Relaxed structures from a DFT study of In on Si's site at the C core of the basal 30° Shockley partial in SiC (P63mc)

They can include metastable forms and reference structures, such as a clean host or a free molecule. Learned potentials proposed many of the starting structures, and made any amorphous part.

The defect in the dipole's cell (C448InSi447, charge -1), relaxed in r2SCAN:
896
Lattice="19.1785 -20.1684 -0.681 18.2296 20.1684 0.7312 0 0 12.3107" pbc="T T T"
Si 20.818 -2.199 0.134
C 15.404 -0.335 0.085
Si 11.86 0.26 0.051
C 17.265 -17.957 0.19
Si 20.831 -17.333 0.193
C 20.883 -15.441 0.247
C 20.897 -5.353 0.243
Si 19.106 -4.729 0.23
C 19.054 -2.835 0.16
C 24.433 -2.799 0.186
Si 15.493 -2.222 0.192
Si 26.209 -2.137 0.198
C 15.55 -15.434 0.285
Si 19.112 -14.809 0.259
C 19.138 -12.913 0.29
C 24.497 -12.923 0.312
Si 15.584 -12.288 0.325
Si 20.925 -12.29 0.291
C 15.592 -10.405 0.325
C 20.931 -10.397 0.303
Si 17.369 -9.773 0.302
Si 22.714 -9.762 0.324
C 17.362 -7.88 0.285
C 22.706 -7.859 0.318
Si 15.583 -7.262 0.299
Si 20.919 -7.244 0.284
C 15.564 -5.379 0.271
Si 13.783 -4.759 0.309
Si 24.473 -4.695 0.279
C 13.746 -2.872 0.271
Si 10.246 -2.319 0.332
C 13.804 -12.904 0.364
Si 26.285 -12.296 0.359
C 10.257 -10.392 0.427
C 26.284 -10.39 0.381
Si 12.036 -9.775 0.375
C 12.033 -7.895 0.356
Si 10.252 -7.286 0.416
Si 26.284 -7.209 0.392
C 10.248 -5.416 0.42
C 26.28 -5.296 0.359
Si 28.07 -9.763 0.452
C 28.066 -7.849 0.478
Si 8.477 -4.785 0.493
Si 29.895 -4.697 0.544
C 8.481 -2.91 0.529
Si 8.626 0.225 0.546
C 31.673 -5.347 0.597
C 29.939 -2.799 0.603
Si 4.997 -2.222 0.646
C 3.217 -2.847 0.663
Si 31.753 -2.191 0.689
C 5.069 -0.33 0.742
C 31.879 -0.296 0.836
Si 3.323 0.313 0.773
Si 35.419 0.321 0.836
C 8.703 2.046 0.78
Si 30.142 0.345 0.91
C 3.416 2.203 0.868
Si 7.012 2.778 0.896
C 30.201 2.243 1.025
Si 33.737 2.845 0.96
C 7.086 4.688 0.996
Si 5.305 5.338 0.963
Si 28.48 2.972 1.143
Si 10.7 5.336 1.128
Si 32.016 5.374 1.069
C 10.704 7.251 1.107
C 28.49 4.827 1.164
Si 26.71 5.42 1.242
C 26.709 7.297 1.232
Si 12.477 7.866 1.205
Si 28.488 7.904 1.173
C 12.47 9.767 1.218
Si 24.927 10.398 1.228
C 24.928 12.278 1.222
Si 12.473 12.926 1.249
C 25.001 2.252 1.317
C 12.502 4.682 1.268
C 23.184 4.752 1.324
Si 16.078 5.348 1.333
Si 21.406 5.372 1.345
C 16.055 7.247 1.288
C 21.385 7.264 1.312
Si 17.828 7.875 1.307
Si 23.154 7.896 1.286
C 17.819 9.766 1.294
C 23.15 9.775 1.266
Si 14.251 10.395 1.264
Si 19.597 10.398 1.293
C 14.255 12.296 1.283
C 19.604 12.292 1.299
Si 17.828 12.915 1.308
Si 23.158 12.907 1.269
C 17.852 14.805 1.338
C 23.172 14.787 1.299
Si 16.081 15.439 1.338
Si 21.409 15.43 1.335
Si 25.074 0.353 1.438
C 14.389 2.187 1.409
C 19.715 2.215 1.43
Si 12.572 2.771 1.371
Si 17.926 2.836 1.429
Si 23.226 2.864 1.374
C 17.87 4.726 1.362
C 16.131 17.335 1.399
Si 17.921 17.964 1.415
C 23.345 -0.297 1.528
Si 19.81 0.32 1.537
C 17.998 19.859 1.493
C 18.064 -0.323 1.577
Si 14.46 0.296 1.597
C 19.925 -17.959 1.717
Si 18.164 -17.329 1.737
C 16.396 -2.848 1.732
C 21.731 -2.822 1.696
Si 18.151 -2.21 1.687
Si 23.501 -2.181 1.69
C 12.676 -0.374 1.683
C 18.212 -15.439 1.792
Si 16.445 -14.805 1.823
Si 21.792 -14.816 1.796
C 21.816 -12.915 1.828
Si 18.251 -12.29 1.834
C 18.259 -10.402 1.84
Si 20.039 -9.768 1.838
C 14.695 -7.882 1.847
C 20.03 -7.872 1.825
Si 18.248 -7.253 1.817
C 18.226 -5.366 1.781
C 23.581 -5.333 1.82
Si 16.441 -4.74 1.793
Si 21.782 -4.717 1.776
C 27.207 -2.719 1.817
Si 12.83 -2.242 1.801
C 16.469 -12.913 1.854
Si 12.923 -12.275 1.914
Si 23.606 -12.294 1.851
C 12.927 -10.399 1.906
C 23.609 -10.394 1.869
Si 14.702 -9.772 1.867
Si 25.393 -9.755 1.914
C 25.387 -7.842 1.921
Si 12.913 -7.266 1.883
Si 23.597 -7.229 1.862
C 12.894 -5.382 1.866
Si 11.112 -4.757 1.942
Si 27.191 -4.653 1.904
C 11.066 -2.836 1.947
Si 9.364 -9.775 1.975
C 9.362 -7.901 1.961
Si 7.589 -7.277 2.021
Si 28.965 -7.221 2.035
C 7.597 -5.404 2.043
C 28.975 -5.314 2.052
Si 5.838 -4.751 2.103
Si 7.664 -2.255 2.117
Si 29.051 -2.158 2.144
Si 32.581 -4.72 2.16
C 5.873 -2.86 2.16
C 32.631 -2.823 2.227
Si 2.347 -2.208 2.213
C 7.821 -0.37 2.193
Si 34.431 -2.2 2.265
C 2.415 -0.314 2.289
Si 0.665 0.319 2.313
Si 6.027 0.289 2.273
Si 27.636 0.55 2.348
C 34.518 -0.305 2.364
Si 32.761 0.33 2.401
C 6.12 2.175 2.438
Si 4.345 2.818 2.427
C 29.274 -0.292 2.454
C 32.843 2.22 2.495
In 9.812 2.695 2.537
C 4.39 4.715 2.486
Si 31.091 2.861 2.566
C 31.124 4.75 2.614
C 9.793 4.869 2.64
Si 8.002 5.346 2.564
C 7.988 7.258 2.584
C 27.621 2.369 2.706
Si 29.37 5.418 2.695
C 29.376 7.295 2.704
Si 9.794 7.851 2.653
C 9.787 9.765 2.68
Si 11.57 10.398 2.748
Si 25.853 2.918 2.826
C 25.828 4.791 2.799
Si 13.394 5.331 2.809
Si 24.055 5.396 2.846
C 13.376 7.239 2.764
C 24.044 7.281 2.822
Si 15.153 7.867 2.814
Si 20.494 7.883 2.848
Si 25.818 7.903 2.778
C 15.147 9.763 2.809
C 20.487 9.769 2.831
C 25.816 9.775 2.759
Si 16.926 10.395 2.831
Si 22.262 10.401 2.81
C 11.57 12.307 2.773
C 16.933 12.292 2.843
C 22.267 12.288 2.81
Si 15.154 12.918 2.831
Si 20.495 12.914 2.839
C 11.858 2.069 2.939
C 22.361 2.23 2.932
C 15.197 4.714 2.874
C 20.531 4.736 2.896
Si 18.747 5.36 2.894
C 18.723 7.255 2.853
C 15.178 14.811 2.862
C 20.515 14.8 2.869
Si 18.749 15.436 2.887
C 18.793 17.329 2.943
C 26.055 -0.246 2.991
Si 22.448 0.335 3.048
C 17.054 2.205 2.98
Si 15.253 2.82 2.958
Si 20.581 2.847 2.955
C 15.41 -0.335 3.135
C 20.703 -0.312 3.095
Si 17.154 0.31 3.091
C 19.052 -2.834 3.24
Si 20.815 -2.199 3.214
C 17.265 -17.956 3.267
Si 20.832 -17.333 3.268
C 20.884 -15.442 3.325
Si 19.112 -14.809 3.336
C 15.564 -5.378 3.346
C 20.896 -5.353 3.322
Si 19.104 -4.729 3.309
C 13.746 -2.872 3.331
C 24.449 -2.786 3.262
Si 15.492 -2.222 3.259
Si 26.237 -2.117 3.281
Si 11.848 0.245 3.306
C 15.55 -15.434 3.362
C 13.805 -12.904 3.441
C 19.139 -12.913 3.368
C 24.495 -12.921 3.393
Si 15.584 -12.288 3.4
Si 20.925 -12.29 3.368
Si 26.285 -12.296 3.438
C 15.592 -10.404 3.399
C 20.931 -10.398 3.38
Si 17.369 -9.772 3.379
Si 22.714 -9.763 3.402
C 12.033 -7.895 3.433
C 17.362 -7.88 3.361
C 22.705 -7.861 3.396
Si 15.583 -7.262 3.376
Si 20.918 -7.244 3.363
C 26.282 -5.296 3.435
Si 13.784 -4.759 3.383
Si 24.479 -4.688 3.356
C 10.257 -10.391 3.505
C 26.285 -10.391 3.466
Si 12.037 -9.775 3.451
Si 28.071 -9.763 3.529
Si 10.253 -7.287 3.485
Si 26.285 -7.209 3.47
C 10.248 -5.419 3.49
C 28.066 -7.849 3.555
Si 8.477 -4.79 3.583
Si 29.894 -4.698 3.626
C 8.475 -2.92 3.645
Si 10.231 -2.307 3.597
C 31.672 -5.347 3.675
C 3.217 -2.846 3.734
C 29.935 -2.801 3.694
Si 4.998 -2.223 3.716
Si 31.748 -2.186 3.774
C 5.077 -0.33 3.788
Si 3.327 0.312 3.831
C 31.859 -0.292 3.932
Si 8.582 0.26 3.869
Si 35.421 0.322 3.913
C 3.419 2.202 3.944
Si 30.102 0.353 4.005
Si 7.03 2.794 4.044
Si 33.737 2.846 4.037
Si 5.302 5.341 4.043
C 30.204 2.241 4.109
C 7.08 4.699 4.075
Si 32.017 5.374 4.146
C 10.228 -0.499 4.157
C 8.718 2.073 4.248
Si 28.475 2.928 4.229
C 28.486 4.802 4.245
Si 10.699 5.336 4.201
C 10.702 7.25 4.219
C 12.509 4.699 4.342
Si 26.712 5.415 4.32
C 26.71 7.294 4.31
Si 12.477 7.866 4.291
Si 28.487 7.906 4.251
C 12.47 9.767 4.297
C 23.15 9.775 4.343
Si 14.251 10.395 4.341
Si 24.927 10.399 4.304
C 24.929 12.279 4.299
Si 12.473 12.926 4.327
Si 23.158 12.907 4.344
C 25 2.261 4.391
Si 23.227 2.866 4.449
C 17.869 4.725 4.442
C 23.184 4.753 4.401
Si 16.077 5.348 4.412
Si 21.406 5.373 4.422
C 16.054 7.247 4.366
C 21.385 7.264 4.389
Si 17.828 7.875 4.385
Si 23.154 7.896 4.363
C 17.819 9.766 4.372
Si 19.597 10.398 4.371
C 14.255 12.297 4.361
C 19.604 12.291 4.377
Si 17.828 12.915 4.386
C 17.852 14.805 4.417
C 23.172 14.788 4.371
Si 16.081 15.439 4.416
Si 21.409 15.431 4.41
Si 25.114 0.37 4.499
C 14.407 2.194 4.526
C 19.713 2.215 4.51
Si 12.589 2.795 4.45
Si 17.924 2.834 4.511
C 16.131 17.334 4.476
Si 17.921 17.964 4.493
C 23.365 -0.288 4.588
Si 19.8 0.32 4.617
C 17.999 19.859 4.571
C 18.047 -0.321 4.659
Si 14.55 0.298 4.674
C 19.926 -17.96 4.794
Si 18.164 -17.33 4.814
C 16.385 -2.844 4.812
C 21.735 -2.82 4.771
Si 18.144 -2.209 4.766
Si 23.506 -2.174 4.763
C 12.869 -0.387 4.767
C 18.212 -15.439 4.87
Si 16.444 -14.805 4.901
Si 21.788 -14.812 4.875
C 16.468 -12.912 4.932
C 21.814 -12.913 4.906
Si 18.25 -12.29 4.912
Si 23.605 -12.294 4.929
C 18.258 -10.402 4.917
C 23.608 -10.394 4.948
Si 14.707 -9.777 4.944
Si 20.038 -9.768 4.916
C 14.706 -7.895 4.924
C 20.029 -7.872 4.903
Si 18.246 -7.253 4.894
Si 23.597 -7.229 4.938
C 12.929 -5.421 4.944
C 18.223 -5.365 4.859
C 23.582 -5.333 4.894
Si 16.436 -4.738 4.871
Si 21.784 -4.716 4.852
C 27.198 -2.729 4.898
Si 12.881 -2.267 4.886
Si 12.924 -12.275 4.99
C 12.928 -10.398 4.983
Si 25.393 -9.755 4.994
C 9.365 -7.894 5.04
C 25.387 -7.842 4.999
Si 12.93 -7.287 4.96
Si 11.154 -4.837 5.016
Si 27.189 -4.656 4.983
C 11.171 -3.01 5.019
Si 9.366 -9.772 5.053
Si 7.588 -7.279 5.1
Si 28.965 -7.223 5.113
C 7.589 -5.41 5.123
C 28.973 -5.318 5.13
Si 5.826 -4.761 5.181
Si 32.583 -4.722 5.237
C 5.836 -2.881 5.24
Si 7.595 -2.265 5.202
Si 29.022 -2.147 5.223
C 32.636 -2.826 5.303
Si 2.353 -2.209 5.29
Si 34.433 -2.2 5.342
C 7.598 -0.394 5.307
C 2.431 -0.315 5.366
C 34.524 -0.306 5.438
Si 0.671 0.317 5.39
Si 5.924 0.298 5.368
C 29.161 -0.261 5.515
Si 32.772 0.331 5.47
C 6.067 2.185 5.533
Si 4.318 2.828 5.512
C 32.846 2.221 5.572
Si 31.095 2.864 5.64
C 4.382 4.721 5.565
Si 8.005 5.311 5.632
Si 9.779 2.729 5.688
C 9.798 4.657 5.702
C 31.125 4.751 5.691
C 8.009 7.23 5.661
Si 9.795 7.862 5.736
C 27.592 2.373 5.779
Si 29.371 5.421 5.764
C 13.38 7.236 5.846
C 29.377 7.296 5.778
C 9.785 9.769 5.762
C 25.817 9.777 5.836
Si 11.57 10.397 5.826
C 10.246 -0.516 5.899
Si 25.839 2.929 5.901
C 25.823 4.797 5.878
Si 13.395 5.33 5.886
Si 24.052 5.4 5.924
C 18.724 7.256 5.931
C 24.043 7.283 5.9
Si 15.156 7.867 5.893
Si 20.495 7.884 5.926
Si 25.818 7.904 5.854
C 15.146 9.762 5.887
C 20.487 9.77 5.908
Si 16.926 10.395 5.908
Si 22.263 10.402 5.887
C 11.57 12.306 5.852
C 16.933 12.292 5.921
C 22.268 12.289 5.888
Si 15.154 12.917 5.909
Si 20.496 12.915 5.916
C 15.179 14.809 5.94
C 20.517 14.801 5.946
C 25.949 -0.284 6.047
C 11.646 2.152 5.962
C 22.365 2.23 6.01
Si 15.26 2.825 6.048
Si 20.584 2.847 6.033
C 15.197 4.717 5.958
C 20.532 4.736 5.974
Si 18.748 5.361 5.972
Si 18.75 15.436 5.964
C 18.795 17.33 6.021
Si 22.46 0.335 6.116
Si 27.59 0.554 6.142
C 17.057 2.207 6.07
C 20.711 -0.311 6.168
Si 11.873 0.265 6.201
Si 17.153 0.312 6.193
C 17.264 -17.957 6.344
Si 20.825 -17.333 6.349
C 19.054 -2.834 6.315
C 24.433 -2.799 6.341
Si 20.818 -2.199 6.29
C 15.408 -0.333 6.252
C 15.549 -15.434 6.44
C 20.881 -15.442 6.403
Si 19.11 -14.809 6.414
C 19.138 -12.913 6.446
Si 20.924 -12.29 6.446
C 17.362 -7.88 6.44
Si 20.918 -7.244 6.44
C 15.564 -5.378 6.428
C 20.897 -5.353 6.398
Si 19.105 -4.729 6.385
Si 24.473 -4.695 6.434
C 13.748 -2.87 6.435
Si 15.495 -2.22 6.352
Si 26.209 -2.136 6.353
C 13.804 -12.904 6.519
C 24.5 -12.926 6.469
Si 15.584 -12.288 6.48
C 15.592 -10.404 6.48
C 20.93 -10.397 6.458
C 26.286 -10.399 6.541
Si 12.037 -9.775 6.531
Si 17.369 -9.772 6.457
Si 22.713 -9.762 6.479
C 12.034 -7.895 6.511
C 22.705 -7.86 6.473
Si 15.583 -7.262 6.454
Si 26.284 -7.208 6.549
C 26.28 -5.296 6.515
Si 13.783 -4.758 6.468
Si 10.249 -2.317 6.489
C 10.257 -10.393 6.582
Si 28.069 -9.763 6.609
C 28.065 -7.849 6.634
Si 10.253 -7.287 6.572
C 10.25 -5.418 6.575
Si 8.48 -4.79 6.65
Si 29.895 -4.697 6.699
C 8.488 -2.918 6.69
Si 8.662 0.252 6.738
C 31.673 -5.348 6.753
C 3.215 -2.848 6.819
C 29.94 -2.799 6.759
Si 4.994 -2.225 6.802
Si 31.753 -2.191 6.845
C 5.061 -0.333 6.901
Si 3.317 0.311 6.929
C 31.879 -0.296 6.991
Si 35.417 0.321 6.99
C 3.406 2.201 7.028
Si 30.142 0.345 7.065
Si 7.046 2.783 7.089
Si 33.736 2.846 7.115
C 7.088 4.685 7.149
Si 5.303 5.335 7.117
C 8.849 2.116 7.161
C 30.201 2.243 7.18
Si 32.016 5.375 7.224
Si 7.113 7.861 7.195
Si 28.48 2.972 7.298
C 28.49 4.827 7.319
Si 10.696 5.296 7.275
C 10.691 7.216 7.282
Si 28.488 7.904 7.328
C 12.5 4.686 7.42
Si 26.71 5.42 7.397
C 16.057 7.249 7.444
C 26.709 7.296 7.388
Si 12.473 7.854 7.365
Si 23.154 7.896 7.441
C 12.465 9.758 7.374
C 17.82 9.766 7.45
C 23.15 9.774 7.421
Si 14.249 10.391 7.419
Si 19.597 10.399 7.449
Si 24.927 10.398 7.383
C 14.254 12.293 7.438
C 24.928 12.277 7.377
Si 12.472 12.925 7.405
Si 23.158 12.906 7.424
C 25.001 2.252 7.472
Si 12.525 2.784 7.514
Si 23.227 2.865 7.529
C 17.871 4.727 7.52
C 23.185 4.753 7.479
Si 16.08 5.352 7.49
Si 21.406 5.372 7.501
C 21.386 7.264 7.467
Si 17.83 7.877 7.463
C 19.604 12.292 7.455
Si 17.828 12.915 7.464
C 17.852 14.805 7.494
C 23.171 14.786 7.455
Si 16.081 15.439 7.494
Si 21.409 15.429 7.491
Si 25.075 0.353 7.594
C 14.35 2.19 7.585
C 19.717 2.216 7.589
Si 17.929 2.838 7.591
C 16.13 17.334 7.554
Si 17.92 17.964 7.57
C 17.996 19.859 7.647
C 18.067 -0.323 7.735
C 23.345 -0.297 7.683
Si 19.812 0.32 7.694
Si 18.153 -2.21 7.844
Si 23.502 -2.181 7.845
Si 14.456 0.299 7.76
C 19.917 -17.959 7.872
Si 18.159 -17.328 7.892
C 18.21 -15.439 7.947
C 18.227 -5.366 7.936
Si 16.442 -4.74 7.949
Si 21.782 -4.718 7.931
C 16.398 -2.848 7.89
C 21.732 -2.823 7.851
C 12.668 -0.354 7.852
Si 16.444 -14.805 7.978
Si 21.79 -14.816 7.951
C 16.469 -12.913 8.009
C 21.816 -12.915 7.983
Si 18.25 -12.29 7.989
Si 23.607 -12.295 8.005
C 18.259 -10.402 7.995
C 23.608 -10.395 8.024
Si 14.702 -9.772 8.022
Si 20.038 -9.768 7.994
C 14.695 -7.883 8.002
C 20.03 -7.872 7.98
Si 12.913 -7.267 8.038
Si 18.248 -7.253 7.972
Si 23.597 -7.23 8.017
C 12.895 -5.383 8.022
C 23.582 -5.333 7.975
C 27.207 -2.719 7.972
Si 12.83 -2.234 7.963
Si 12.923 -12.276 8.069
C 12.927 -10.399 8.061
Si 9.364 -9.776 8.13
Si 25.393 -9.759 8.07
C 9.362 -7.902 8.116
C 25.386 -7.845 8.076
Si 11.114 -4.759 8.097
Si 27.191 -4.652 8.059
C 11.069 -2.836 8.103
Si 7.588 -7.279 8.176
Si 28.965 -7.221 8.19
C 7.596 -5.408 8.198
C 28.976 -5.314 8.207
Si 5.837 -4.753 8.258
Si 32.581 -4.721 8.315
C 5.872 -2.862 8.314
Si 7.663 -2.262 8.266
Si 29.052 -2.158 8.299
C 7.819 -0.374 8.339
C 32.631 -2.823 8.382
Si 2.343 -2.21 8.368
Si 34.43 -2.2 8.421
C 2.408 -0.316 8.444
Si 6.018 0.284 8.425
C 34.518 -0.305 8.519
Si 0.66 0.319 8.468
Si 27.636 0.55 8.503
C 29.274 -0.292 8.61
Si 32.761 0.33 8.556
C 6.112 2.171 8.59
C 32.842 2.22 8.65
Si 4.334 2.817 8.579
C 4.389 4.712 8.64
Si 31.091 2.861 8.721
Si 8.001 5.306 8.713
C 8.007 7.223 8.74
Si 9.775 2.724 8.759
C 9.792 4.648 8.781
C 31.124 4.75 8.77
Si 29.37 5.418 8.85
Si 9.793 7.849 8.809
C 9.786 9.759 8.836
C 27.621 2.369 8.861
C 13.378 7.232 8.92
C 29.376 7.295 8.859
Si 25.818 7.903 8.933
C 25.816 9.775 8.914
Si 11.569 10.393 8.903
C 11.569 12.304 8.929
Si 25.853 2.918 8.981
C 15.195 4.715 9.029
C 25.829 4.791 8.954
Si 13.394 5.327 8.961
Si 18.749 5.362 9.05
Si 24.055 5.396 9.002
C 18.725 7.256 9.009
C 24.044 7.281 8.977
Si 15.155 7.866 8.97
Si 20.495 7.884 9.004
C 15.145 9.761 8.965
C 20.487 9.77 8.986
Si 16.926 10.394 8.986
Si 22.262 10.401 8.965
C 16.932 12.292 8.998
C 22.267 12.287 8.966
Si 15.153 12.916 8.987
Si 20.495 12.914 8.994
C 15.178 14.809 9.017
C 20.515 14.799 9.024
Si 18.748 15.435 9.042
C 26.056 -0.246 9.147
C 11.61 2.136 9.058
C 17.045 2.206 9.136
C 22.363 2.23 9.088
Si 15.241 2.823 9.112
Si 20.585 2.848 9.111
C 20.532 4.736 9.052
C 18.79 17.329 9.099
Si 17.153 0.31 9.248
Si 22.449 0.335 9.204
C 15.408 -0.336 9.291
C 20.705 -0.312 9.251
C 17.264 -17.956 9.423
Si 20.824 -17.333 9.42
C 19.054 -2.835 9.396
C 24.449 -2.786 9.418
Si 15.493 -2.223 9.415
Si 20.817 -2.199 9.37
Si 26.237 -2.117 9.436
C 15.55 -15.434 9.517
C 20.882 -15.441 9.479
Si 19.11 -14.809 9.491
C 19.138 -12.913 9.523
C 24.498 -12.922 9.546
Si 20.924 -12.29 9.523
C 20.93 -10.398 9.535
Si 17.369 -9.772 9.534
C 17.362 -7.88 9.516
Si 15.583 -7.262 9.531
Si 20.918 -7.244 9.518
C 15.564 -5.378 9.502
C 20.897 -5.354 9.477
Si 13.783 -4.759 9.539
Si 19.105 -4.729 9.464
Si 24.479 -4.689 9.511
C 13.745 -2.87 9.488
Si 11.792 0.255 9.451
C 13.805 -12.904 9.597
Si 15.584 -12.288 9.556
C 15.592 -10.405 9.555
C 26.286 -10.399 9.617
Si 12.036 -9.776 9.607
Si 22.713 -9.763 9.557
C 12.033 -7.896 9.588
C 22.705 -7.861 9.551
Si 10.253 -7.289 9.64
Si 26.284 -7.208 9.624
C 10.248 -5.421 9.645
C 26.282 -5.296 9.59
C 10.256 -10.391 9.66
Si 28.069 -9.763 9.683
C 28.065 -7.849 9.709
Si 8.476 -4.795 9.736
Si 10.228 -2.319 9.749
C 31.672 -5.348 9.83
Si 29.894 -4.698 9.782
C 8.473 -2.927 9.793
C 29.936 -2.801 9.849
C 3.214 -2.848 9.889
Si 4.994 -2.224 9.869
Si 31.748 -2.186 9.929
C 5.067 -0.332 9.936
Si 3.318 0.311 9.982
Si 8.586 0.258 9.978
C 31.859 -0.292 10.087
Si 35.42 0.322 10.069
C 3.406 2.201 10.091
Si 30.102 0.353 10.16
C 8.802 2.135 10.196
Si 7.025 2.798 10.164
Si 33.737 2.846 10.193
C 7.079 4.694 10.229
Si 5.298 5.341 10.197
C 10.214 -0.51 10.307
C 30.204 2.241 10.264
Si 32.017 5.375 10.302
Si 7.112 7.86 10.275
Si 28.475 2.928 10.385
C 28.486 4.802 10.4
Si 10.696 5.295 10.357
C 10.691 7.215 10.355
Si 12.473 7.851 10.443
Si 28.487 7.906 10.406
C 25.001 2.261 10.546
C 12.504 4.689 10.493
Si 26.713 5.415 10.475
C 16.056 7.247 10.52
C 21.386 7.265 10.545
C 26.71 7.293 10.465
Si 17.829 7.876 10.54
Si 23.154 7.896 10.518
C 12.465 9.756 10.452
C 17.819 9.766 10.527
C 23.15 9.775 10.499
Si 14.248 10.39 10.497
Si 19.597 10.398 10.527
Si 24.927 10.398 10.46
C 14.253 12.293 10.516
C 19.603 12.291 10.533
C 24.929 12.278 10.454
Si 12.472 12.925 10.482
Si 17.828 12.915 10.542
Si 23.158 12.907 10.499
C 23.172 14.787 10.526
Si 12.533 2.793 10.595
Si 23.228 2.866 10.604
C 17.87 4.725 10.595
C 23.185 4.753 10.556
Si 16.078 5.349 10.566
Si 21.407 5.373 10.578
C 17.852 14.804 10.572
Si 16.081 15.439 10.571
Si 21.408 15.43 10.565
C 16.131 17.334 10.632
Si 17.92 17.964 10.648
C 23.366 -0.289 10.744
Si 25.115 0.37 10.654
C 14.363 2.19 10.656
C 19.714 2.215 10.663
Si 17.926 2.835 10.662
C 17.998 19.859 10.727
C 18.048 -0.322 10.812
Si 14.536 0.296 10.822
Si 19.801 0.319 10.771
C 19.926 -17.96 10.95
C 21.736 -2.82 10.926
Si 18.145 -2.21 10.92
Si 23.507 -2.174 10.918
C 12.846 -0.369 10.908
Si 18.164 -17.33 10.97
C 18.212 -15.439 11.025
Si 21.787 -14.811 11.029
Si 18.246 -7.253 11.05
C 18.223 -5.365 11.014
C 23.583 -5.333 11.049
Si 16.437 -4.739 11.026
Si 21.784 -4.716 11.008
C 16.387 -2.846 10.966
Si 12.873 -2.262 11.036
Si 16.444 -14.805 11.056
C 16.468 -12.912 11.087
C 21.813 -12.912 11.06
Si 12.924 -12.275 11.146
Si 18.25 -12.29 11.067
Si 23.605 -12.294 11.084
C 12.928 -10.398 11.139
C 18.258 -10.402 11.073
C 23.608 -10.394 11.102
Si 14.707 -9.778 11.1
Si 20.038 -9.768 11.071
Si 25.393 -9.755 11.145
C 14.706 -7.896 11.08
C 20.029 -7.872 11.058
Si 12.93 -7.288 11.115
Si 23.597 -7.229 11.092
C 12.928 -5.423 11.098
Si 27.189 -4.656 11.138
C 27.198 -2.729 11.053
Si 9.366 -9.772 11.208
C 9.365 -7.893 11.195
C 25.387 -7.842 11.152
Si 11.153 -4.839 11.171
C 11.167 -3.012 11.172
Si 7.588 -7.279 11.255
Si 28.964 -7.223 11.268
C 7.588 -5.409 11.278
C 28.973 -5.318 11.285
Si 5.825 -4.76 11.336
Si 7.594 -2.263 11.34
Si 32.583 -4.722 11.392
C 5.835 -2.879 11.392
Si 2.353 -2.209 11.446
Si 29.022 -2.147 11.378
C 7.592 -0.387 11.416
C 32.636 -2.826 11.458
Si 34.433 -2.2 11.497
C 2.432 -0.315 11.521
Si 0.671 0.318 11.546
Si 5.916 0.299 11.508
C 34.524 -0.306 11.594
Si 32.773 0.331 11.625
C 6.057 2.186 11.648
Si 4.312 2.83 11.648
C 29.161 -0.261 11.671
C 32.846 2.221 11.728
C 4.381 4.722 11.718
Si 9.767 2.726 11.796
Si 31.095 2.864 11.795
C 31.125 4.751 11.846
Si 8.002 5.31 11.795
C 8.009 7.229 11.82
C 27.592 2.373 11.934
C 9.794 4.652 11.862
Si 29.371 5.421 11.919
C 29.377 7.296 11.933
Si 9.796 7.862 11.883
C 9.785 9.768 11.91
C 10.234 -0.523 12.046
C 25.823 4.797 12.034
Si 13.393 5.322 12.046
C 13.379 7.231 11.997
Si 15.155 7.864 12.047
Si 25.818 7.904 12.01
C 15.145 9.76 12.042
C 25.816 9.777 11.991
Si 11.569 10.397 11.981
Si 22.263 10.402 12.043
C 11.57 12.306 12.006
C 22.268 12.29 12.043
C 11.633 2.15 12.128
Si 25.839 2.929 12.056
C 15.197 4.713 12.107
C 20.532 4.735 12.129
Si 18.748 5.36 12.126
Si 24.052 5.4 12.08
C 18.724 7.255 12.086
C 24.043 7.283 12.055
Si 20.495 7.884 12.081
C 20.487 9.77 12.064
Si 16.926 10.394 12.063
C 16.932 12.291 12.076
Si 15.154 12.916 12.064
Si 20.496 12.914 12.072
C 15.179 14.809 12.094
C 20.517 14.801 12.102
Si 18.75 15.436 12.12
C 25.949 -0.284 12.203
C 17.055 2.205 12.21
C 22.365 2.23 12.164
Si 15.257 2.821 12.183
Si 20.583 2.846 12.187
C 18.795 17.331 12.177
C 20.711 -0.312 12.323
Si 17.151 0.31 12.342
Si 22.46 0.335 12.271
Si 27.59 0.554 12.298
